Relaxed structures from a DFT study of these cases:
- a Ga dangling bond (backed by three As) with added F near the interface of Al2O3 on In0.5Ga0.5As(110)
- a Ga dangling bond (backed by three As) near the interface of Al2O3 on In0.5Ga0.5As(110)

They can include metastable forms and reference structures, such as a clean host or a free molecule. Learned potentials proposed many of the starting structures, and made any amorphous part.

A periodic cell (Al60As54FGa30H3In24O90), relaxed in r2SCAN:
262
Lattice="11.849 0 0 0 12.4576 0 0.4713 -0.3127 30.4117" pbc="T T T"
As 7.421 8.218 0.126
As 1.564 4.043 0.192
As 1.626 8.213 0.178
As 1.65 12.387 0.306
As 7.903 4.108 0.439
Ga 9.144 1.851 0.602
Ga 8.99 6.426 0.587
Ga 2.827 6.102 0.724
Ga 8.988 10.003 0.661
Ga 2.784 10.272 0.818
As 7.782 12.244 0.791
Ga 2.773 2.043 0.88
H 8.579 12.256 2.078
In 0.209 4.075 2.444
In 6.13 8.202 2.412
In 6.183 4.094 2.468
As 4.515 6.126 2.519
As 10.459 6.17 2.548
In 0.281 8.193 2.465
In 0.206 12.309 2.502
As 10.505 1.967 2.628
As 4.488 2.08 2.612
As 4.451 10.221 2.595
As 10.462 10.21 2.612
In 5.887 12.366 2.675
Ga 9.025 1.98 4.645
As 1.735 4.084 4.599
As 7.69 4.073 4.612
Ga 3.161 6.122 4.627
Ga 9.058 6.157 4.619
As 1.781 8.188 4.612
As 7.653 8.206 4.566
Ga 9.02 10.277 4.639
As 1.766 12.362 4.622
Ga 3.103 2.017 4.696
Ga 3.111 10.276 4.685
As 7.628 12.364 4.659
As 10.392 1.988 6.708
In 0.138 4.071 6.686
In 6.093 4.065 6.71
As 4.489 6.133 6.699
As 10.389 6.144 6.702
In 0.14 8.214 6.668
In 6.084 8.21 6.68
As 4.493 10.292 6.714
As 10.396 10.3 6.685
In 0.149 12.378 6.691
As 4.473 2.001 6.752
In 6.073 12.383 6.773
As 1.725 8.229 8.75
As 1.733 -0.075 8.776
As 7.676 -0.071 8.829
Ga 3.087 2.01 8.822
Ga 9.041 2.001 8.804
As 1.718 4.079 8.777
As 7.674 4.07 8.799
Ga 9.037 6.149 8.796
Ga 3.088 6.151 8.753
As 7.68 8.225 8.758
Ga 3.096 10.302 8.755
Ga 9.037 10.309 8.763
As 4.471 6.147 10.794
In 6.068 8.217 10.835
As 4.492 10.306 10.775
As 10.378 10.314 10.824
In 11.987 -0.065 10.866
In 6.051 -0.05 10.902
As 4.447 2.01 10.898
As 10.381 2.01 10.887
In 6.066 4.072 10.885
In 11.993 4.072 10.887
As 10.393 6.151 10.875
In 11.988 8.238 10.851
Ga 3.164 10.312 12.843
Ga 8.927 10.344 12.836
As 1.766 -0.097 12.923
As 1.772 4.081 12.943
Ga 3.122 6.159 12.859
Ga 9.006 6.163 12.949
As 1.768 8.244 12.894
As 7.625 8.223 12.935
As 7.6 -0.023 13
Ga 3.119 1.994 13.017
Ga 8.991 2.02 12.968
As 7.618 4.1 12.998
As 10.271 10.287 14.846
As 4.58 10.393 14.845
In 11.86 -0.114 14.871
In 11.95 8.322 14.931
As 10.45 2.038 14.978
In 12.035 4.093 15.026
As 4.389 6.161 14.966
As 10.43 6.171 14.986
In 6.004 8.217 15.022
In 6.013 4.08 15.117
As 4.452 2 15.153
In 6.232 -0.004 15.292
Ga 2.62 6.464 16.679
Ga 3.039 10.344 16.721
As 1.618 -0.067 16.923
Ga 8.9 10.272 16.903
Ga 2.797 2.058 17.03
As 7.913 3.829 16.977
Ga 8.989 6.028 16.988
As 1.403 8.512 17.126
As 7.552 8.075 17.154
Ga 9.611 1.752 17.327
As 1.49 4.282 17.292
As 7.796 -0.022 17.422
H 4.022 10.484 17.951
H 7.115 4.01 18.251
O 3.568 6.636 18.332
O 10.293 10.007 18.276
O 10.847 2.831 18.433
O 9.927 5.551 18.827
O 3.381 1.456 18.928
O 10.455 0.512 19.008
Al 11.314 4.468 19.076
O 4.952 4.068 19.154
Al 10.941 11.359 19.202
Al 2.087 0.146 19.299
Al 3.763 5.284 19.417
Al 3.825 7.844 19.588
Al 6.993 8.448 19.611
O 5.123 9.029 19.563
Al 9.694 9.121 19.712
O 7.997 9.884 19.674
O 0.752 11.191 19.718
O 8.717 7.676 19.844
Al 11.166 1.835 19.962
Al 3.997 2.691 20.024
O 6.222 11.593 20.086
O 2.71 4.072 20.188
Al 8.941 6.041 20.216
O 3.162 11.272 20.228
O 1.103 1.354 20.31
O 0.623 5.696 20.336
O 2.245 8.358 20.332
Al 4.822 10.616 20.319
O 5.903 2.293 20.412
Al 6.203 4.008 20.421
O 7.308 5.377 20.535
O 4.48 6.502 20.542
Al 1.842 10.104 20.516
O 11.247 8.566 20.638
O 10.878 3.609 20.712
Al 6.269 0.685 20.82
O 10.027 10.761 20.754
Al 8.041 11.198 20.769
Al 0.724 7.388 20.866
O 8.014 0.523 21.113
Al 1.574 4.611 21.432
O 6.652 7.938 21.38
Al 5.896 6.309 21.632
O 10.682 1.156 21.675
Al 1.841 1.821 21.836
O 3.523 2.235 21.752
O 9.756 5.963 21.832
O 5.386 4.49 21.93
Al 11.154 9.974 21.962
O 5.169 0.45 22.125
O 1.163 10.001 22.141
O 4.951 10.197 22.081
Al 9.027 1.364 22.226
Al 10.123 4.23 22.185
O 7.715 10.464 22.392
O 1.035 3.228 22.491
Al 6.398 9.238 22.549
O 8.725 3.105 22.573
O 2.558 5.447 22.602
O 0.499 7.06 22.659
Al 10.568 7.164 22.987
Al 11.503 0.433 23.077
O 1.447 0.626 23.105
Al 4.778 2.013 23.099
O 5.199 6.572 23.214
O 10.407 8.9 23.168
Al 4.71 11.604 23.246
O 11.026 11.263 23.295
Al 4.197 5.061 23.353
O 8.869 0.409 23.704
O 11.022 4.47 23.657
Al 1.971 9.687 23.695
O 2.836 8.18 23.775
O 6.428 1.98 23.93
Al 1.93 6.594 23.873
Al 7.909 11.355 23.95
Al 7.625 3.271 24.073
O 3.283 10.815 24.129
Al 12.109 3.067 24.238
O 4.298 3.473 24.171
O 6.118 8.74 24.186
O 6.215 11.685 24.195
O 4.063 0.777 24.257
O 11.059 1.583 24.324
Al 4.408 7.548 24.45
O 7.095 4.79 24.586
O 10.003 6.76 24.613
Al 10.711 10.049 24.592
Al 2.347 0.946 24.66
O 3.446 6.017 24.814
O 0.693 9.717 24.892
O 8.856 10.267 24.96
O 1.788 2.516 25.117
Al 9.436 1.226 25.236
Al 11.108 5.389 25.234
Al 5.975 0.647 25.31
O 0.804 6.397 25.308
O 8.78 2.877 25.365
O 11.779 3.845 25.835
Al 4.448 3.44 25.933
Al 6.508 8.524 25.88
Al 3.336 11.107 25.899
O 2.1 -0.094 26.042
O 7.723 0.411 25.97
O 4.81 8.114 26.146
Al 6.891 5.27 26.212
O 7.434 6.996 26.168
Al 9.202 7.05 26.179
O 4.931 11.571 26.346
O 5.237 1.909 26.442
O 10.773 10.311 26.382
O 5.231 4.943 26.634
Al 0.672 9.934 26.735
Al 1.374 3.419 26.77
O 10.125 5.675 26.769
O 2.544 9.768 26.77
Al 8.973 10.095 26.784
O 10.066 1.369 26.878
O 7.112 9.827 26.914
O 3.054 3.928 26.995
Al 1.226 6.751 27.025
Al 8.982 3.055 27.148
O 9.439 8.375 27.3
O 7.681 4.307 27.497
O 2.921 6.975 27.494
O 12.201 8.238 27.518
Al 3.716 8.607 27.474
Al 3.825 5.431 27.59
Al 7.949 0.326 27.732
Al 5.752 10.762 27.7
Al 1.801 0.327 27.822
O 0.939 1.937 27.755
O 0.811 5.204 27.797
O 0.549 11.441 27.936
O 9.084 11.44 28.001
Al 5.009 1.227 28.142
Al 11.098 1.858 28.203
O 3.425 0.602 28.302
O 8.052 1.979 28.274
O 10.38 3.492 28.309
Al 10.963 5.162 28.261
O 6.314 -0.122 28.351
O 4.722 9.598 28.467
Al 10.727 8.212 28.57
Al 10.766 11.456 28.736
Al 7.004 3.287 28.906
O 5.446 2.611 29.092
F 4.397 5.575 29.202
O 10.603 6.553 29.315
O 10.739 0.693 29.476
O 10.648 9.778 29.454

A periodic cell (Al60As54FGa30H3In24O90), relaxed in HSE06:
262
Lattice="11.849 0 0 0 12.4576 0 0.4713 -0.3127 30.4117" pbc="T T T"
As 1.639 4.13 0.153
As 1.598 8.268 0.2
As 7.357 8.269 0.172
As 1.636 0 0.312
As 7.812 4.143 0.404
Ga 9.067 1.911 0.635
Ga 2.997 6.218 0.582
Ga 8.893 6.458 0.651
Ga 8.948 10.024 0.72
Ga 2.736 10.322 0.834
As 7.75 12.281 0.826
Ga 2.775 2.11 0.878
H 8.576 12.294 2.1
In 0.217 4.135 2.368
In 6.133 4.167 2.477
In 0.259 8.235 2.46
In 6.075 8.232 2.459
In 0.177 12.373 2.495
As 10.489 2.037 2.619
As 4.473 2.127 2.631
As 4.466 6.177 2.581
As 10.437 6.206 2.553
As 4.418 10.27 2.612
As 10.453 10.261 2.64
In 5.855 12.408 2.694
Ga 9.009 2.028 4.644
As 1.695 4.126 4.577
As 7.664 4.115 4.608
Ga 9.04 6.194 4.631
As 1.744 8.225 4.622
As 7.636 8.25 4.584
As 1.732 12.407 4.624
As 7.607 -0.047 4.667
Ga 3.071 2.062 4.698
Ga 3.132 6.161 4.657
Ga 3.076 10.316 4.695
Ga 9 10.324 4.658
In 0.13 -0.043 6.696
As 10.377 2.023 6.712
In 0.12 4.104 6.673
In 6.072 4.101 6.705
As 4.471 6.167 6.725
As 10.377 6.178 6.715
In 6.065 8.243 6.689
In 0.118 8.252 6.676
As 4.477 10.327 6.722
As 10.381 10.338 6.706
In 6.052 -0.039 6.776
As 4.455 2.037 6.755
As 1.714 -0.048 8.782
As 7.651 -0.042 8.838
Ga 3.071 2.039 8.824
Ga 9.024 2.029 8.802
As 1.696 4.106 8.775
As 7.652 4.098 8.796
Ga 3.072 6.179 8.768
Ga 9.02 6.177 8.802
As 1.705 8.258 8.759
As 7.657 8.253 8.773
Ga 3.083 10.33 8.765
Ga 9.017 10.338 8.777
As 4.463 6.171 10.809
In 6.056 8.24 10.849
As 4.484 10.329 10.793
As 10.368 10.337 10.841
In 6.038 -0.028 10.911
In 11.978 -0.046 10.871
As 4.438 2.031 10.903
As 10.376 2.03 10.884
In 6.05 4.095 10.876
In 11.982 4.095 10.887
As 10.387 6.174 10.882
In 11.975 8.263 10.855
As 1.751 -0.082 12.935
As 1.763 4.098 12.949
Ga 3.112 6.18 12.868
As 1.756 8.264 12.9
Ga 3.161 10.33 12.863
Ga 8.917 10.358 12.851
As 7.587 -0.008 13.013
Ga 3.112 2.007 13.016
Ga 8.982 2.036 12.953
As 7.605 4.114 12.989
Ga 8.998 6.176 12.95
As 7.612 8.234 12.952
In 11.852 -0.107 14.883
In 11.948 8.329 14.933
As 10.271 10.296 14.863
As 4.588 10.396 14.873
As 10.459 2.058 14.954
In 12.041 4.111 15.034
As 4.381 6.17 14.98
As 10.433 6.18 14.99
In 6.007 8.219 15.043
In 5.998 4.091 15.091
As 4.456 2.003 15.152
In 6.238 0.002 15.31
Ga 2.614 6.454 16.699
Ga 3.028 10.306 16.734
As 1.627 -0.089 16.919
Ga 8.928 10.279 16.936
Ga 2.806 2.036 17.024
As 7.895 3.871 16.954
Ga 9.01 6.051 17.003
As 1.38 8.488 17.138
As 7.569 8.088 17.177
Ga 9.545 1.827 17.254
As 1.485 4.256 17.321
As 7.817 0.003 17.441
H 3.982 10.412 17.999
H 7.11 4 18.241
O 3.58 6.63 18.342
O 10.324 9.974 18.301
O 10.771 2.795 18.444
O 3.398 1.448 18.9
O 9.954 5.529 18.853
O 10.473 0.456 19.058
O 4.975 4.058 19.148
Al 11.309 4.407 19.067
Al 10.98 11.323 19.223
Al 2.101 0.131 19.287
Al 3.788 5.279 19.42
Al 3.857 7.841 19.586
Al 7.031 8.432 19.632
O 5.159 9.019 19.59
Al 9.729 9.091 19.736
O 8.039 9.86 19.698
O 0.793 11.165 19.731
Al 11.167 1.798 19.95
O 8.751 7.648 19.883
Al 4.018 2.676 19.998
O 6.263 11.559 20.076
O 2.769 4.074 20.235
O 1.11 1.35 20.271
Al 8.991 6.014 20.256
Al 4.852 10.607 20.338
O 3.196 11.271 20.252
O 5.938 2.292 20.417
Al 6.229 4.01 20.41
O 0.716 5.707 20.42
O 2.292 8.361 20.351
O 7.339 5.372 20.548
O 4.518 6.497 20.534
Al 1.884 10.1 20.541
O 10.956 3.591 20.721
O 11.276 8.526 20.677
Al 6.316 0.668 20.767
O 10.062 10.719 20.776
Al 8.087 11.181 20.779
Al 0.785 7.39 20.908
O 8.045 0.505 21.117
O 6.684 7.936 21.407
Al 1.645 4.607 21.489
Al 5.927 6.309 21.625
O 10.683 1.179 21.692
O 3.547 2.141 21.682
Al 1.857 1.779 21.798
O 5.422 4.494 21.919
O 9.83 5.913 21.866
Al 11.176 9.933 21.983
O 5.242 0.411 22.085
O 4.967 10.184 22.111
Al 9.028 1.381 22.227
Al 10.226 4.181 22.23
O 1.184 9.953 22.156
O 7.744 10.47 22.409
O 1.135 3.191 22.523
O 8.766 3.112 22.589
Al 6.436 9.247 22.561
O 2.601 5.433 22.716
O 0.562 7.077 22.717
O 1.423 0.497 22.969
Al 4.821 1.971 23.004
Al 10.624 7.141 23.001
Al 11.479 0.408 23.062
O 5.181 6.573 23.194
O 10.419 8.869 23.192
Al 4.752 11.605 23.243
Al 4.288 5.022 23.335
O 11.041 11.23 23.3
O 8.942 0.421 23.713
O 11.133 4.373 23.717
Al 1.957 9.663 23.722
O 2.879 8.18 23.832
O 6.45 1.968 23.895
Al 1.95 6.615 23.922
Al 7.947 11.379 23.961
Al 7.631 3.277 24.086
O 4.279 3.418 24.057
O 3.197 10.895 24.14
O 4.093 0.729 24.162
O 6.106 8.725 24.191
O 6.249 11.682 24.194
Al 0.467 2.984 24.301
O 11.188 1.541 24.372
Al 4.504 7.632 24.418
Al 2.352 0.568 24.497
O 7.055 4.778 24.578
O 10.115 6.697 24.617
Al 10.714 10.033 24.604
O 3.546 6.026 24.908
O 0.691 9.683 24.919
O 2.067 2.241 24.966
O 8.864 10.27 24.959
Al 9.514 1.258 25.227
Al 5.997 0.666 25.27
O 8.831 2.889 25.343
Al 11.221 5.325 25.257
O 0.883 6.391 25.39
Al 3.698 2.806 25.597
O 12.074 3.83 25.857
Al 6.539 8.491 25.904
O 2.052 -0.2 26.046
O 7.713 0.451 25.953
Al 3.316 11.022 25.979
O 7.52 7.005 26.067
Al 9.267 7.024 26.147
O 4.815 8.137 26.142
Al 6.884 5.285 26.213
O 5.009 1.795 26.341
O 4.923 11.458 26.308
O 10.769 10.312 26.38
Al 3.764 5.606 26.644
O 2.967 3.986 26.751
O 10.188 5.641 26.753
O 2.518 9.702 26.828
Al 0.652 9.94 26.773
Al 8.974 10.09 26.782
O 10.082 1.39 26.88
O 5.365 5.303 26.901
O 7.127 9.805 26.917
Al 8.978 3.034 27.143
Al 1.168 6.808 27.134
Al 1.302 3.663 27.252
O 9.444 8.362 27.275
O 2.883 6.958 27.429
O 7.733 4.3 27.453
Al 3.733 8.552 27.528
O 12.145 8.269 27.583
Al 7.913 0.334 27.716
Al 5.751 10.725 27.685
Al 1.757 0.317 27.823
O 0.937 1.97 27.825
O 0.726 5.264 27.947
O 0.497 11.455 27.96
O 9.063 11.457 27.974
Al 4.958 1.198 28.083
Al 11.078 1.843 28.236
O 6.28 -0.134 28.293
O 3.39 0.545 28.254
O 8.026 1.986 28.257
O 10.397 3.493 28.301
Al 10.841 5.199 28.338
O 4.732 9.58 28.478
Al 10.656 8.246 28.61
Al 6.931 3.328 28.821
Al 10.715 11.473 28.768
O 5.427 2.555 29.025
O 10.501 6.596 29.34
O 10.689 0.699 29.496
O 10.577 9.806 29.478
F 4.654 5.967 29.625
